Relaxed point defects in AlGaN2 (I-42d)

Each is one defect in a periodic cell, named by the atoms that it adds and removes. Nearby atoms may have rearranged, and its site needn't be the most stable one. Unless it was free, the lattice is the bulk crystal's, which may come from another functional.

N in place of one Ga atom (Al20Ga19N41, charge +2), loosely relaxed in r2SCAN:
80
Lattice="-8.8632 4.4316 0 -4.4316 -8.8632 0 4.4316 0 8.871" pbc="T T T"
Al -4.433 0.008 0.037
Ga -6.665 2.241 0.018
N -3.399 -7.766 1.078
N -5.478 -5.592 1.135
N -7.798 -3.343 1.097
N -3.403 -3.323 1.108
N -9.9 -1.111 1.09
N -5.501 -1.089 1.125
N -1.07 -1.091 1.094
N -9.946 -5.525 1.154
N -3.358 1.109 1.164
N -7.838 1.17 1.154
Al -4.375 -6.676 2.227
Ga -11.109 -4.378 2.225
Ga -6.631 -4.439 2.223
Ga -2.216 -4.434 2.19
Al -8.852 -2.227 2.201
Al -4.451 -2.208 2.217
Al -0.078 -2.178 2.237
Ga -6.678 0.014 2.232
Ga -2.205 -0.04 2.244
Al -4.439 2.223 2.247
N -7.695 -5.65 3.338
N -3.325 -5.593 3.316
N -9.958 -3.291 3.32
N -5.539 -3.26 3.33
N -1.123 -3.268 3.324
N -7.773 -1.172 3.327
N -3.352 -1.136 3.331
N -5.614 1.23 3.341
N 0.867 -0.938 3.545
N -0.886 0.944 3.549
Al -2.249 -6.693 4.364
Ga -8.833 -4.457 4.437
Ga -0.041 -4.47 4.429
Ga -4.401 -4.389 4.428
Al -6.653 -2.214 4.434
Al -2.197 -2.167 4.373
Ga -4.473 0.033 4.441
N -0.007 0.003 4.431
Al -6.705 2.242 4.497
Al -2.172 2.198 4.494
N -3.504 -7.984 5.313
N -0.95 -0.87 5.319
N -1.24 -5.605 5.529
N -5.567 -5.515 5.536
N -7.699 -3.329 5.538
N -3.208 -3.255 5.537
N -5.608 -1.097 5.541
N -7.739 1.088 5.54
N -3.27 1.118 5.54
N -5.605 3.322 5.537
Ga -4.482 -6.66 6.636
Ga -0.023 -6.67 6.634
Al -6.64 -4.417 6.649
Al -2.226 -4.436 6.637
Ga -4.421 -2.187 6.646
Ga 0.033 -2.202 6.64
Al 2.165 -0.066 6.62
Al -2.181 0.076 6.635
Al -6.665 -0.012 6.656
Ga -4.439 2.218 6.657
N -1.182 -7.833 7.703
N -3.338 -5.518 7.733
N 1.079 -5.497 7.749
N -1.111 -3.362 7.727
N -3.27 -1.015 7.726
N -3.326 3.39 7.749
N -5.522 -3.374 7.751
N 1.08 -1.045 7.773
N -5.551 1.052 7.756
N -1.099 1.066 7.79
Ga -6.643 -2.212 8.846
Al 4.402 0.002 8.827
Ga -2.225 -6.663 8.87
Al -4.44 -4.437 8.869
Al -0.009 -4.445 8.868
Ga -2.212 -2.205 8.868
Ga 2.197 -2.231 8.869
Al -4.419 0.024 8.867

N in place of one Ga atom (Al20Ga19N41, charge -2), loosely relaxed in r2SCAN:
80
Lattice="-8.8632 4.4316 0 -4.4316 -8.8632 0 4.4316 0 8.871" pbc="T T T"
Ga -6.658 -6.663 0.014
Ga -11.08 -2.224 0.01
Ga -2.22 -2.207 0.02
Al -8.871 0.018 0.033
Al -0.003 0.002 0.02
Ga -6.645 2.216 0.013
N -3.379 -7.754 1.106
N -9.909 -5.538 1.099
N -5.473 -5.54 1.087
N -7.813 -3.344 1.085
N -3.391 -3.324 1.107
N -9.918 -1.104 1.123
N -5.498 -1.122 1.101
N -1.051 -1.102 1.132
N -7.828 1.14 1.147
N -3.434 1.095 1.075
Ga -6.656 -4.474 2.211
Ga -2.218 -4.412 2.231
Al -8.836 -2.218 2.2
Al -4.449 -2.229 2.218
Ga -6.643 0.012 2.221
Al -4.438 2.213 2.215
Al -4.448 -6.703 2.276
Ga -11.085 -4.398 2.262
Al 0.015 -2.137 2.307
Ga -2.231 0.017 2.25
N -1.335 1.336 3.17
N -7.815 -5.568 3.338
N -3.329 -5.569 3.315
N -5.565 -3.28 3.322
N -1.106 -3.255 3.336
N -9.914 -3.242 3.307
N -7.744 -1.165 3.322
N -3.347 -1.197 3.323
N -5.528 1.151 3.338
N -7.639 3.277 3.369
N 0.62 0.484 4.208
Al -2.229 -6.678 4.36
Ga -4.456 -4.455 4.434
Ga -8.877 -4.418 4.443
Ga 0.003 -4.423 4.436
Al -6.651 -2.223 4.438
Ga -4.422 -0.02 4.439
Al -2.259 2.198 4.419
Al -2.213 -2.203 4.47
Al -6.626 2.212 4.465
N -3.182 -7.8 5.496
N -5.624 -5.569 5.543
N -1.168 -5.551 5.518
N -3.306 -3.363 5.539
N -7.694 -3.326 5.558
N -1.29 -1.218 5.65
N -5.604 -1.119 5.554
N -7.682 1.094 5.556
N -3.294 1.1 5.562
N -5.578 3.313 5.571
Ga -4.458 -6.729 6.602
Al -2.225 -4.454 6.634
Ga -0.044 -2.194 6.607
Al -2.221 -0.045 6.63
Ga -0.016 -6.65 6.651
Al -6.649 -4.448 6.659
Ga -4.422 -2.224 6.659
Al -6.647 -0.005 6.665
Al 2.214 -0.043 6.662
Ga -4.425 2.203 6.672
N -3.341 -5.53 7.72
N -1.117 -7.83 7.762
N 1.11 -5.49 7.764
N -5.544 -3.393 7.763
N -1.115 -3.422 7.763
N 1.1 -1.07 7.768
N -3.365 -1.043 7.801
N -5.548 1.049 7.784
N -1.143 1.03 7.756
N -3.33 3.382 7.777
Ga -2.22 -2.234 8.843
Al -4.432 -4.461 8.851
Al -0.005 -4.44 8.868
Al -0.022 -0.014 8.851

N in place of one Ga atom (Al20Ga19N41, charge -4), loosely relaxed in r2SCAN:
80
Lattice="-8.8632 4.4316 0 -4.4316 -8.8632 0 4.4316 0 8.871" pbc="T T T"
Al -8.862 -4.44 0.021
Al -4.431 -4.438 0.005
Ga -6.609 2.198 0.013
Ga -6.645 -6.668 0.053
Ga -11.099 -2.219 0.058
Al 0.01 -0.016 0.075
N -3.477 1.051 1.02
N -9.878 -5.552 1.122
N -5.459 -5.504 1.123
N -7.823 -3.312 1.123
N -3.372 -3.331 1.091
N -1.043 -1.219 1.062
N -9.899 -1.1 1.115
N -5.486 -1.147 1.089
N -7.795 1.063 1.089
N -3.379 -7.758 1.161
Ga -2.336 -0.204 2.102
Ga -6.667 -4.464 2.228
Ga -2.182 -4.398 2.224
Al -4.471 -2.283 2.208
Al -8.868 -2.216 2.236
Ga -6.616 -0.002 2.217
Al -8.811 2.217 2.246
Al -4.378 2.182 2.237
Al -4.464 -6.687 2.348
Ga -11.114 -4.462 2.299
N -1.625 1.255 2.842
N -7.635 3.127 3.24
N -3.246 -5.508 3.308
N -5.572 -3.295 3.335
N -1.074 -3.264 3.322
N -9.972 -3.242 3.342
N -3.381 -1.294 3.326
N -7.737 -1.171 3.329
N -5.485 1.118 3.343
N -7.783 -5.558 3.371
N -4.959 -7.465 3.936
Al -6.547 -6.68 4.424
Ga -4.452 -4.495 4.447
Al -6.65 -2.236 4.447
Ga -8.841 0.017 4.442
Ga -4.383 -0.036 4.432
Al -6.635 2.227 4.423
Al -2.258 -6.649 4.457
Ga -8.882 -4.414 4.459
Al -2.198 -2.247 4.458
N -1.123 -5.498 5.546
N -5.591 -1.138 5.547
N -7.655 1.092 5.549
N -3.258 1.097 5.536
N -5.64 -5.462 5.644
N -3.295 -3.376 5.555
N -7.714 -3.302 5.584
N -1.28 -1.243 5.619
N -5.578 3.313 5.576
N -3.043 -7.59 5.756
Ga -4.415 -6.683 6.592
Ga -0.02 -2.189 6.581
Al -6.638 -0.026 6.646
Al -2.182 -0.038 6.589
Ga -4.397 2.202 6.647
Ga -0.041 -6.644 6.683
Al -2.218 -4.454 6.666
Al -6.67 -4.404 6.714
Ga -4.421 -2.248 6.659
Al 2.23 0.023 6.675
N 1.115 -1.082 7.745
N -5.52 1.009 7.74
N -1.136 1.033 7.727
N -1.058 -7.832 7.848
N -3.315 -5.457 7.813
N 1.119 -5.484 7.78
N -5.555 -3.362 7.815
N -1.094 -3.409 7.77
N -3.337 -1.064 7.764
N -3.326 3.374 7.807
Ga 2.216 -2.261 8.817
Ga -2.222 -2.244 8.843
Al -0.039 -0.034 8.798
Al -4.416 -0.019 8.863

N in place of one Ga atom (Al20Ga19N41, charge -6), loosely relaxed in r2SCAN:
80
Lattice="-8.8632 4.4316 0 -4.4316 -8.8632 0 4.4316 0 8.871" pbc="T T T"
Ga -6.665 -6.64 0.039
Al -4.432 -4.465 0.017
Al -8.87 -4.448 0.016
Al -4.385 -0.079 0.003
Al -8.858 0.009 0.003
Ga -6.6 2.197 0.022
Al -13.229 -4.446 0.057
Ga -11.088 -2.211 0.052
Ga -2.309 -2.098 0.127
N -3.567 1.256 0.945
N -9.926 -5.497 1.136
N -5.476 -5.514 1.121
N -3.369 -3.447 1.111
N -7.831 -3.327 1.118
N -5.543 -1.156 1.086
N -0.826 -1.226 1.055
N -9.88 -1.113 1.12
N -7.768 1.048 1.104
N -3.372 -7.725 1.153
Ga -2.499 -0.323 1.925
Al -4.35 -2.191 2.146
Ga -6.646 -4.445 2.228
Ga -2.187 -4.439 2.238
Al -8.853 -2.22 2.233
Ga -6.608 -0.013 2.218
Al -4.397 2.235 2.231
Al -4.53 -6.734 2.329
Ga -11.149 -4.444 2.312
Al -8.759 2.224 2.263
N -1.745 1.166 2.746
N -3.272 -5.554 3.323
N -5.542 -3.26 3.305
N -1.07 -3.269 3.327
N -9.965 -3.232 3.348
N -7.735 -1.176 3.339
N -7.598 3.123 3.29
N -7.778 -5.535 3.372
N -5.468 1.115 3.351
N -3.416 -1.317 3.488
N -5.045 -7.575 3.848
Ga -4.453 -4.482 4.424
Al -6.625 -2.225 4.44
Ga -8.826 0.019 4.444
Al -2.138 2.13 4.371
Al -6.604 2.215 4.446
Al -2.251 -6.646 4.463
Ga -8.869 -4.409 4.461
Al -2.197 -2.243 4.487
Ga -4.375 -0.036 4.473
N -1.116 -5.495 5.544
N -5.63 -5.493 5.594
N -3.291 -3.403 5.559
N -7.695 -3.299 5.574
N -5.618 -1.128 5.58
N -7.643 1.08 5.553
N -3.264 1.111 5.566
N -5.554 3.321 5.577
N -3.058 -7.585 5.737
N -1.288 -1.265 5.66
Ga -4.427 -6.702 6.607
Ga -4.412 -2.241 6.643
Ga 0.003 -2.185 6.577
Al -2.178 -0.038 6.606
Ga -0.029 -6.649 6.677
Al -6.639 -4.418 6.676
Al -2.211 -4.447 6.669
Al -6.634 -0.002 6.69
Al 2.228 0.026 6.651
Ga -4.409 2.207 6.692
N 1.116 -1.07 7.659
N -1.052 -7.834 7.838
N 1.114 -5.495 7.774
N -3.328 -5.433 7.776
N -5.547 -3.362 7.797
N -1.086 -3.415 7.783
N -3.361 -1.056 7.763
N -1.126 1.008 7.75
N -5.552 1.051 7.791
N -3.278 3.383 7.768
Ga -2.239 -2.238 8.842

N in place of one Ga atom (Al20Ga19N41, charge +1, atomic moments summing to 0.8 μB), loosely relaxed in r2SCAN:
80
Lattice="-8.8632 4.4316 0 -4.4316 -8.8632 0 4.4316 0 8.871" pbc="T T T"
Ga -2.235 -2.225 0.005
Al -4.42 0.008 0.037
Ga -6.661 2.235 0.022
N -3.408 -7.771 1.098
N -5.477 -5.587 1.142
N -9.884 -5.544 1.1
N -7.797 -3.328 1.1
N -3.401 -3.327 1.11
N -9.917 -1.113 1.096
N -5.48 -1.106 1.114
N -1.058 -1.11 1.104
N -7.821 1.09 1.085
N -3.326 1.094 1.164
Ga -11.096 -4.467 2.21
Ga -6.637 -4.432 2.226
Ga -2.216 -4.427 2.206
Al -8.87 -2.228 2.207
Al -4.436 -2.21 2.222
Ga -6.659 -0.001 2.215
Al -8.853 2.206 2.2
Al -4.421 2.209 2.23
Al -4.389 -6.685 2.257
Ga -2.169 -0.043 2.272
N -7.693 3.181 3.234
N -7.719 -5.625 3.339
N -3.338 -5.584 3.326
N -9.986 -3.287 3.314
N -5.538 -3.254 3.332
N -1.108 -3.261 3.318
N -7.771 -1.175 3.321
N -3.328 -1.151 3.336
N -5.533 1.152 3.321
N -0.961 1.025 3.63
Al -2.28 -6.701 4.371
Ga -0.036 -4.465 4.421
Ga -8.869 -4.443 4.432
Ga -4.405 -4.381 4.438
Al -6.658 -2.211 4.434
Al -2.16 -2.146 4.383
Ga -4.444 0.011 4.446
Al -6.666 2.204 4.402
Al -6.651 -6.618 4.521
N -0.177 0.191 4.602
N -3.588 -7.91 5.376
N -1.015 -0.794 5.389
N -1.244 -5.605 5.52
N -7.712 -3.323 5.537
N -3.201 -3.247 5.533
N -5.61 -1.102 5.545
N -7.727 1.095 5.522
N -5.632 3.322 5.524
N -5.586 -5.482 5.559
N -3.292 1.137 5.569
Ga -0.035 -6.667 6.632
Al -2.214 -4.426 6.628
Ga -4.424 -2.194 6.646
Ga 0.038 -2.179 6.61
Al 2.133 -0.054 6.598
Al -6.676 -0.007 6.649
Ga -4.49 -6.616 6.672
Al -6.66 -4.4 6.667
Al -2.212 0.092 6.674
Ga -4.471 2.236 6.664
N -1.189 -7.837 7.697
N -3.316 -5.488 7.738
N 1.073 -5.499 7.747
N -1.099 -3.355 7.716
N -3.287 -1.033 7.728
N -5.531 -3.366 7.761
N 1.082 -1.046 7.768
N -5.566 1.047 7.757
N -1.095 1.073 7.802
N -3.338 3.394 7.76
Al 4.393 0.003 8.844
Ga -2.22 -6.659 8.869
Al -4.426 -4.428 8.864
Al -0.007 -4.441 8.868
Ga -6.665 -2.216 8.869
Ga -2.204 -2.205 8.864
Al -4.435 -0.003 8.85

N in place of one Ga atom (Al20Ga19N41, charge -1, atomic moments summing to 0.7 μB), loosely relaxed in r2SCAN:
80
Lattice="-8.8632 4.4316 0 -4.4316 -8.8632 0 4.4316 0 8.871" pbc="T T T"
Ga -6.665 -6.675 0.008
Al -4.446 -4.45 0.006
Ga -11.074 -2.216 0.003
Ga -2.23 -2.212 0.033
Al -0.011 0.002 0.009
Ga -6.647 2.214 0.003
Al -8.87 0.039 0.05
N -3.376 -7.76 1.1
N -5.48 -5.565 1.096
N -9.905 -5.547 1.094
N -7.813 -3.357 1.078
N -3.401 -3.328 1.119
N -9.914 -1.099 1.128
N -5.51 -1.111 1.11
N -1.064 -1.082 1.136
N -3.438 1.096 1.087
N -7.834 1.191 1.189
Ga -6.653 -4.476 2.211
Ga -11.013 -4.373 2.184
Ga -2.22 -4.412 2.235
Al -8.82 -2.214 2.191
Al -4.46 -2.224 2.225
Ga -6.654 0.021 2.229
Al -4.438 2.212 2.221
Al -4.451 -6.719 2.279
Al -0.025 -2.089 2.327
Ga -2.252 0.021 2.257
N -1.284 1.261 3.23
N -7.798 -5.587 3.334
N -3.33 -5.587 3.322
N -9.892 -3.251 3.298
N -5.569 -3.283 3.323
N -1.108 -3.238 3.349
N -7.746 -1.161 3.326
N -3.369 -1.181 3.332
N -5.574 1.199 3.343
N 1.167 -0.948 3.514
N 0.844 0.434 4.043
Al -2.205 -6.678 4.346
Ga -8.853 -4.429 4.443
Ga -4.454 -4.448 4.433
Ga -0.005 -4.428 4.438
Al -6.65 -2.22 4.44
Ga -4.447 0 4.445
Al -2.253 2.183 4.422
Al -2.225 -2.187 4.479
Al -6.635 2.233 4.514
N -3.221 -7.953 5.382
N -5.623 -5.571 5.532
N -1.181 -5.573 5.519
N -3.305 -3.354 5.545
N -7.691 -3.328 5.558
N -1.259 -1.188 5.625
N -5.613 -1.109 5.557
N -7.699 1.099 5.561
N -3.297 1.098 5.563
N -5.554 3.308 5.578
Ga -4.48 -6.753 6.56
Al -2.234 -4.462 6.63
Ga -0.063 -2.201 6.623
Al -2.223 -0.047 6.627
Ga -0.013 -6.659 6.653
Al -6.644 -4.448 6.657
Ga -4.426 -2.209 6.662
Al 2.217 -0.085 6.662
Al -6.654 -0.002 6.674
Ga -4.415 2.195 6.685
N -1.137 -7.837 7.743
N -3.35 -5.566 7.691
N 1.101 -5.493 7.766
N -5.54 -3.393 7.761
N -1.13 -3.431 7.768
N 1.092 -1.075 7.777
N -3.362 -1.028 7.81
N -1.137 1.026 7.751
N -5.553 1.055 7.793
N -3.326 3.384 7.779
Al -4.422 -4.47 8.829
Ga -2.224 -2.23 8.848
Al -0.026 -0.016 8.86

N in place of one Ga atom (Al20Ga19N41, charge -3, atomic moments summing to 0.7 μB), loosely relaxed in r2SCAN:
80
Lattice="-8.8632 4.4316 0 -4.4316 -8.8632 0 4.4316 0 8.871" pbc="T T T"
Ga -6.645 -6.656 0.015
Al -8.861 -4.438 0.016
Al -4.432 -4.443 0.003
Ga -11.089 -2.225 0.038
Al -8.857 -0.018 0.002
Ga -6.62 2.198 0.012
Al 0.016 -0.02 0.053
N -3.447 1.076 1.045
N -3.367 -7.773 1.145
N -9.882 -5.551 1.112
N -5.458 -5.532 1.124
N -7.819 -3.319 1.125
N -3.38 -3.334 1.099
N -1.05 -1.185 1.08
N -9.91 -1.107 1.121
N -5.481 -1.131 1.095
N -7.807 1.074 1.092
Ga -2.342 -0.16 2.09
Ga -6.662 -4.465 2.226
Ga -2.201 -4.411 2.23
Al -4.463 -2.265 2.209
Al -8.868 -2.22 2.235
Ga -6.63 0.003 2.218
Al -8.822 2.219 2.25
Al -4.41 2.195 2.231
Al -4.414 -6.7 2.289
Ga -11.102 -4.473 2.291
N -1.518 1.236 2.947
N -7.655 3.147 3.245
N -3.291 -5.54 3.319
N -5.567 -3.285 3.329
N -1.091 -3.27 3.322
N -9.971 -3.248 3.341
N -3.361 -1.254 3.319
N -7.743 -1.17 3.328
N -5.499 1.127 3.341
N -7.771 -5.587 3.365
N -4.929 -7.563 3.955
Ga -4.443 -4.451 4.45
Al -6.654 -2.23 4.443
Ga -8.845 0.018 4.441
Ga -4.404 -0.031 4.435
Al -6.651 2.234 4.423
Al -2.249 -6.658 4.468
Ga -8.881 -4.426 4.452
Al -2.188 -2.224 4.457
Al -2.169 2.166 4.469
N -1.13 -5.501 5.544
N -3.286 -3.358 5.548
N -5.595 -1.135 5.548
N -5.628 -5.489 5.59
N -7.708 -3.313 5.569
N -1.268 -1.217 5.617
N -7.664 1.097 5.551
N -3.267 1.08 5.555
N -5.58 3.31 5.572
N -3.07 -7.617 5.735
Ga -4.406 -6.685 6.603
Ga -0.019 -2.179 6.589
Al -6.644 -0.02 6.648
Al -2.187 -0.047 6.617
Ga -0.031 -6.649 6.67
Al -6.66 -4.419 6.686
Al -2.214 -4.441 6.662
Ga -4.419 -2.239 6.66
Al 2.227 0.016 6.669
Ga -4.413 2.201 6.653
N -1.13 1.039 7.738
N -1.059 -7.832 7.833
N -3.317 -5.454 7.798
N 1.118 -5.488 7.775
N -5.55 -3.376 7.794
N -1.094 -3.404 7.774
N -3.342 -1.066 7.779
N 1.118 -1.072 7.76
N -5.528 1.015 7.751
N -3.32 3.372 7.79
Ga 2.211 -2.256 8.831
Al -0.03 -0.019 8.812
Ga -2.216 -2.239 8.854

N in place of one Al atom (Al19Ga20N41, charge +2), loosely relaxed in r2SCAN:
80
Lattice="-8.8632 4.4316 0 -4.4316 -8.8632 0 4.4316 0 8.871" pbc="T T T"
Al -4.466 0.02 0.004
Ga -6.62 -6.655 0.06
Ga -6.694 2.226 0.059
N -3.581 -7.947 0.909
N -0.886 -0.92 0.924
N -9.923 -5.544 1.097
N -5.462 -5.523 1.105
N -7.818 -3.331 1.104
N -3.346 -3.278 1.096
N -9.975 -1.158 1.089
N -5.493 -1.103 1.107
N -7.851 1.09 1.103
N -3.385 1.114 1.105
Al -4.492 -6.669 2.201
Ga -11.112 -4.491 2.187
Ga -6.647 -4.417 2.218
Ga -2.232 -4.44 2.206
Al -8.888 -2.236 2.198
Al -4.424 -2.196 2.21
Ga -6.662 -0.014 2.218
Ga -2.202 0.064 2.21
Al -8.83 2.233 2.195
Al -4.439 2.216 2.222
N -7.759 -5.595 3.319
N -3.34 -5.644 3.295
N -10.033 -3.286 3.276
N -5.526 -3.263 3.319
N -1.117 -3.239 3.281
N -7.785 -1.179 3.311
N -3.287 -1.138 3.297
N -5.555 1.17 3.32
N -7.777 3.273 3.33
N -1.108 1.175 3.358
Al -2.229 -6.668 4.433
Ga -8.888 -4.434 4.4
Ga -4.447 -4.445 4.436
Ga -0.008 -4.434 4.423
Al -6.648 -2.212 4.412
Al -2.213 -2.208 4.428
Ga -4.43 0.021 4.432
Al -6.664 2.21 4.431
Al -6.667 -6.627 4.458
Ga 0.001 0.002 4.477
N -7.716 -3.328 5.52
N -3.255 -3.346 5.529
N -5.594 -1.109 5.528
N -7.716 1.11 5.538
N -5.611 3.332 5.536
N -3.238 -7.755 5.605
N -1.165 -5.582 5.559
N -5.639 -5.533 5.599
N -1.187 -1.091 5.557
N -3.292 1.157 5.589
Ga -4.422 -2.225 6.633
Ga -0.023 -2.214 6.65
Al -6.654 -0.002 6.63
Ga -4.44 -6.643 6.68
Al -6.681 -4.376 6.668
Al -2.205 -4.445 6.656
Ga -8.815 -2.224 6.654
Al -2.246 0.011 6.671
Al 2.229 -0.049 6.683
Ga -4.504 2.236 6.671
N -3.281 -5.523 7.778
N 1.105 -5.481 7.756
N -5.531 -3.403 7.756
N -1.11 -3.382 7.761
N -3.344 -1.059 7.762
N 1.08 -1.028 7.767
N -5.557 1.048 7.762
N -1.167 1.096 7.782
N -0.925 -7.995 7.952
N -3.531 3.576 7.956
Ga -6.669 -2.25 8.804
Ga 2.215 -2.186 8.813
N -0.003 -8.856 8.86
Al -4.412 -4.449 8.868
Al 0.014 -4.404 8.864
Ga -2.223 -2.218 8.869
Al -4.465 -0.031 8.864

N in place of one Al atom (Al19Ga20N41, charge -2), loosely relaxed in r2SCAN:
80
Lattice="-8.8632 4.4316 0 -4.4316 -8.8632 0 4.4316 0 8.871" pbc="T T T"
Al -8.854 -4.414 0.014
Ga -6.647 -2.225 0.005
Ga -2.215 -2.185 0.035
Al -8.852 0.014 0.007
Al -4.431 -0.008 0.004
Ga -6.606 2.211 0.067
N -12.131 -3.457 0.982
N -5.499 -5.576 1.093
N -9.86 -5.55 1.142
N -3.427 -3.353 1.116
N -7.802 -3.324 1.133
N -9.886 -1.1 1.112
N -5.485 -1.116 1.118
N -7.794 1.095 1.131
N -3.421 1.096 1.128
N -1.153 -1.22 1.212
Al -4.447 -6.77 2.104
Ga -11.061 -4.485 2.22
Ga -6.635 -4.457 2.223
Ga -2.226 -4.446 2.205
Al -8.865 -2.221 2.231
Al -4.434 -2.222 2.23
Al -0.033 -2.22 2.204
Ga -6.64 -0.009 2.242
Ga -2.218 -0.041 2.171
Al -4.413 2.198 2.248
N -3.344 -5.675 3.254
N -7.754 -5.6 3.347
N -9.973 -3.284 3.331
N -5.544 -3.277 3.332
N -1.113 -3.3 3.341
N -7.746 -1.179 3.339
N -1.147 1.159 3.296
N -7.759 3.235 3.333
N -3.366 -1.159 3.365
N -5.542 1.171 3.356
Al -2.23 -6.672 4.436
Ga -4.429 -4.478 4.404
Al -2.225 -2.229 4.414
Ga -0.047 -0.016 4.385
Al -6.64 -6.635 4.451
Ga -0.018 -4.459 4.451
Ga -8.858 -4.429 4.466
Al -6.646 -2.223 4.454
Ga -4.426 0.028 4.48
Al -6.652 2.214 4.461
N -3.358 -7.774 5.469
N -1.174 -5.55 5.522
N -3.259 -3.351 5.51
N -7.687 -3.325 5.55
N -1.198 -1.115 5.535
N -5.61 -5.514 5.556
N -5.597 -1.103 5.562
N -7.704 1.098 5.551
N -3.273 1.169 5.607
N -5.608 3.332 5.571
Al -2.224 -4.473 6.642
Ga -4.378 -2.208 6.628
Al 2.132 0.015 6.634
Ga -4.429 -6.639 6.651
Al -6.618 -4.346 6.719
Ga -0.026 -2.231 6.651
Al -6.654 0.002 6.673
Al -2.209 0.021 6.661
Ga -0.025 -6.76 6.765
Ga -4.442 2.324 6.781
N -1.45 -7.62 7.551
N 1.108 -5.479 7.771
N -3.382 -5.436 7.76
N -1.131 -3.403 7.757
N -5.434 -3.33 7.757
N 1.06 -1.076 7.752
N -3.304 -1.035 7.765
N -5.544 1.054 7.78
N -1.105 1.052 7.774
N -3.188 3.47 7.896
N -8.099 -4.038 8.434
Ga -6.606 -2.224 8.821
Ga -2.273 -6.665 8.851
Al -0.017 -4.457 8.868

N in place of one Al atom (Al19Ga20N41, charge -4), loosely relaxed in r2SCAN:
80
Lattice="-8.8632 4.4316 0 -4.4316 -8.8632 0 4.4316 0 8.871" pbc="T T T"
Ga -6.634 -6.716 0.014
Al -8.87 -4.438 0.012
Al -4.423 -4.428 0.01
Ga -11.085 -2.231 0.033
Ga -6.602 2.227 0.024
N -5.493 -5.543 1.11
N -7.812 -3.314 1.114
N -3.411 -3.32 1.1
N -9.859 -1.056 1.091
N -5.499 -1.122 1.121
N -7.787 1.115 1.14
N -3.406 1.079 1.126
N -3.281 -7.641 1.202
N -9.872 -5.533 1.162
N -1.27 -1.321 1.544
Al -4.406 -6.658 2.206
Ga -11.123 -4.412 2.186
Ga -6.634 -4.431 2.218
Ga -2.21 -4.398 2.181
Al -8.868 -2.193 2.213
Al -4.416 -2.215 2.212
Ga -6.645 -0.013 2.225
Al -4.42 2.21 2.241
Al -0.007 -2.256 2.284
Ga -2.235 0.004 2.288
N -7.731 -5.591 3.324
N -3.296 -5.574 3.331
N -5.539 -3.251 3.333
N -9.943 -3.237 3.329
N -7.737 -1.185 3.347
N -5.544 1.144 3.318
N -1.121 1.213 3.341
N -7.752 3.25 3.333
N -1.086 -3.364 3.411
N -3.421 -1.165 3.4
Al -2.217 -6.668 4.44
Ga -8.858 -4.419 4.413
Ga -4.388 -4.419 4.405
Al -2.224 -2.219 4.393
Ga -0.029 -0.008 4.388
Al -6.65 2.198 4.4
Al -6.645 -6.624 4.474
Al -6.625 -2.207 4.462
Ga -8.864 -0.066 4.492
Ga -4.432 0.047 4.502
N -5.618 3.327 5.373
N -3.305 -7.782 5.503
N -5.514 -5.511 5.487
N -7.652 -3.338 5.549
N -1.212 -1.106 5.502
N -7.702 1.099 5.546
N -3.271 1.146 5.547
N -1.168 -5.589 5.597
N -3.25 -3.317 5.557
N -5.615 -1.08 5.591
Ga -0.086 -2.249 6.621
Al 2.147 -0.118 6.6
Al -2.225 0.054 6.634
Ga -4.444 -6.67 6.653
Al -2.238 -4.475 6.666
Al -6.542 -4.425 6.65
Ga -8.826 -2.29 6.713
Ga -4.404 -2.181 6.663
Al -6.623 0.071 6.712
Ga -4.487 2.609 6.865
N -1.232 -7.815 7.643
N -2.927 3.256 7.632
N 0.909 -1.097 7.702
N -3.342 -5.502 7.783
N 1.126 -5.461 7.769
N -1.153 -3.421 7.763
N -5.476 -3.335 7.768
N -3.308 -1.008 7.765
N -1.077 1.01 7.769
N -5.525 1.151 7.78
N 3.409 -0.397 7.927
Ga 2.351 -1.894 8.844
Ga -2.221 -2.207 8.864
Al -0.02 -0.03 8.863
Al -4.426 0.084 8.857

N in place of one Al atom (Al19Ga20N41, charge -6), loosely relaxed in r2SCAN:
80
Lattice="-8.8632 4.4316 0 -4.4316 -8.8632 0 4.4316 0 8.871" pbc="T T T"
Ga -11.197 -2.296 0.034
N -3.839 -7.656 0.654
N -9.828 -5.665 0.955
N -5.544 -5.486 1.109
N -3.452 -3.361 1.066
N -7.861 -3.298 1.094
N -9.927 -1.058 1.056
N -5.483 -1.125 1.071
N -7.804 1.078 1.086
N -3.402 1.102 1.127
N -1.192 -1.29 1.164
N -11.599 -3.269 1.825
Al -4.368 -6.722 2.136
Ga -2.156 -0.034 2.123
Ga -2.261 -4.455 2.183
Ga -6.669 -4.418 2.207
Al -0.066 -2.25 2.171
Al -8.937 -2.182 2.209
Al -4.441 -2.23 2.188
Ga -6.638 -0.012 2.199
Al -4.472 2.26 2.268
Ga -10.753 -4.749 2.544
N -7.663 -5.617 3.331
N -3.397 -5.529 3.327
N -1.152 -3.332 3.316
N -5.576 -3.225 3.315
N -3.338 -1.209 3.304
N -7.742 -1.142 3.296
N -5.521 1.076 3.317
N -1.12 1.149 3.284
N 0.933 -1.33 3.383
N -9.771 -3.07 3.531
Ga -0.031 -0.034 4.349
Al -2.24 -6.622 4.379
Ga -8.931 -4.53 4.404
Ga -4.473 -4.412 4.421
Ga -0.018 -4.445 4.416
Al -6.706 -2.228 4.431
Al -2.222 -2.239 4.393
Ga -4.425 -0.058 4.407
Al -2.176 2.188 4.417
Al -6.583 2.271 4.352
N -3.319 -7.78 5.458
N -5.584 -5.54 5.527
N -1.202 -5.48 5.529
N -3.302 -3.296 5.541
N -5.626 -1.123 5.531
N -1.203 -1.143 5.526
N -7.674 1.116 5.495
N -3.264 1.056 5.495
N -7.689 -3.355 5.552
N -5.625 3.275 5.634
Ga -4.418 -6.656 6.64
Al -2.242 -4.43 6.634
Ga 0 -2.233 6.606
Al -6.67 0.006 6.617
Al -2.216 -0.02 6.625
Al 2.19 0.011 6.636
Ga -0.051 -6.693 6.659
Al -6.687 -4.464 6.68
Ga -4.482 -2.219 6.66
Ga -4.424 2.224 6.69
N -1.317 -7.675 7.582
N -3.209 3.22 7.625
N -3.35 -5.441 7.733
N 1.078 -5.43 7.675
N -1.138 -3.375 7.735
N 1.07 -1.075 7.727
N -3.345 -1.047 7.743
N -5.556 1.01 7.727
N -1.077 0.978 7.716
N -5.565 -3.372 7.757
Al -0.035 -4.48 8.832
Al -4.474 -4.438 8.844
Ga -2.235 -2.22 8.85
Ga 2.212 -2.221 8.838
Al -4.451 0.014 8.848
Ga -2.23 2.22 8.812
Ga -2.19 -6.675 8.86
Al 0.019 -0.002 8.856
